Relaxed surfaces of Zr3Ni (Cmcm)

Miller indices refer to the conventional cell with roughly a = 3.3 Å, b = 10.8 Å, c = 9.0 Å. A slab's termination, or an adsorbate's site, needn't be the most stable one. Unless it was free, the lattice is the bulk crystal's, which may come from another functional.

A (010) slab (6 Ni and 18 Zr atoms), relaxed in r2SCAN:
24
Lattice="3.238 0 0 0 9.1719 0 0 0 29.3386" pbc="T T F"
Zr 0 2.293 7.699
Zr 1.619 5.059 8.097
Zr 1.619 8.698 8.097
Ni 0 6.879 8.964
Ni 1.619 2.293 9.63
Zr 0 0.442 10.561
Zr 0 4.144 10.561
Zr 1.619 6.879 11.076
Zr 1.619 2.293 12.838
Zr 0 5.068 13.419
Zr 0 8.689 13.419
Ni 1.619 6.879 14.391
Ni 0 2.293 14.947
Zr 1.619 0.482 15.92
Zr 1.619 4.104 15.92
Zr 0 6.879 16.501
Zr 0 2.293 18.262
Zr 1.619 5.028 18.778
Zr 1.619 8.73 18.778
Ni 0 6.879 19.708
Ni 1.619 2.293 20.374
Zr 0 0.473 21.242
Zr 0 4.112 21.242
Zr 1.619 6.879 21.64

A (001) slab (4 Ni and 12 Zr atoms), relaxed in r2SCAN:
16
Lattice="3.238 0 0 1.619 5.363 0 0 0 32.3868" pbc="T T F"
Zr 1.619 3.899 7.82
Zr 1.619 0.737 9.304
Ni 3.238 2.873 9.332
Zr 1.619 3.992 11.132
Zr 3.238 1.472 12.085
Ni 1.619 2.408 13.896
Zr 3.238 4.496 13.899
Zr 3.238 1.428 15.717
Zr 1.619 3.935 16.67
Zr 1.619 0.867 18.487
Ni 3.238 2.955 18.491
Zr 1.619 3.891 20.302
Zr 3.238 1.371 21.254
Ni 1.619 2.49 23.054
Zr 3.238 4.626 23.082
Zr 3.238 1.464 24.567

A (130) slab (10 Ni and 30 Zr atoms), relaxed in r2SCAN:
40
Lattice="7.2355 0 0 0 9.1719 0 0 0 26.1766" pbc="T T F"
Ni 5.85 2.293 7.634
Zr 1.16 2.293 7.914
Zr 3.935 0.543 8.147
Zr 3.935 4.043 8.147
Zr 6.881 5.13 8.56
Zr 6.881 8.628 8.56
Ni 5.082 6.879 8.926
Zr 2.448 6.879 9.028
Ni 3.589 2.293 9.871
Zr 6.228 2.293 10.081
Zr 1.753 0.492 10.456
Zr 1.753 4.094 10.456
Zr 4.695 5.07 10.878
Zr 4.695 8.688 10.878
Zr 0.239 6.879 11.177
Ni 2.86 6.879 11.529
Ni 1.385 2.293 12.388
Zr 4.04 2.293 12.49
Zr 6.786 0.467 12.84
Zr 6.786 4.119 12.84
Zr 2.593 5.053 13.337
Zr 2.593 8.705 13.337
Zr 5.34 6.879 13.686
Ni 0.759 6.879 13.789
Ni 6.52 2.293 14.648
Zr 1.905 2.293 15
Zr 4.685 0.484 15.298
Zr 4.685 4.102 15.298
Zr 0.391 5.078 15.72
Zr 0.391 8.68 15.72
Zr 3.151 6.879 16.096
Ni 5.791 6.879 16.305
Zr 6.931 2.293 17.149
Ni 4.298 2.293 17.25
Zr 2.499 0.544 17.617
Zr 2.499 4.042 17.617
Zr 5.444 5.129 18.03
Zr 5.444 8.629 18.03
Zr 0.984 6.879 18.263
Ni 3.529 6.879 18.543

A (023) slab (8 Ni and 24 Zr atoms), relaxed in r2SCAN:
32
Lattice="3.238 0 0 1.619 18.5196 0 0 0 24.5738" pbc="T T F"
Ni 3.238 5.7 7.553
Zr 1.619 0.818 8.151
Zr 3.238 10.209 8.206
Zr 3.238 15.826 8.251
Zr 1.619 12.834 8.548
Zr 1.619 3.961 8.647
Zr 1.619 7.308 8.773
Ni 1.619 17.665 9.034
Ni 1.619 10.197 10.149
Zr 3.238 2.008 10.607
Zr 3.238 5.491 10.745
Zr 1.619 14.936 10.7
Zr 3.238 12.075 11.098
Zr 3.238 17.61 11.165
Zr 3.238 8.472 11.303
Ni 1.619 3.763 11.799
Ni 3.238 14.99 12.774
Zr 1.619 10.281 13.271
Zr 1.619 1.143 13.409
Zr 1.619 6.677 13.475
Zr 1.619 13.262 13.829
Zr 3.238 3.817 13.874
Zr 1.619 16.745 13.967
Ni 3.238 8.556 14.425
Ni 3.238 1.088 15.539
Zr 3.238 11.445 15.801
Zr 3.238 14.792 15.927
Zr 3.238 5.919 16.026
Zr 1.619 2.927 16.323
Zr 1.619 8.544 16.368
Zr 3.238 17.935 16.423
Ni 1.619 13.053 17.021
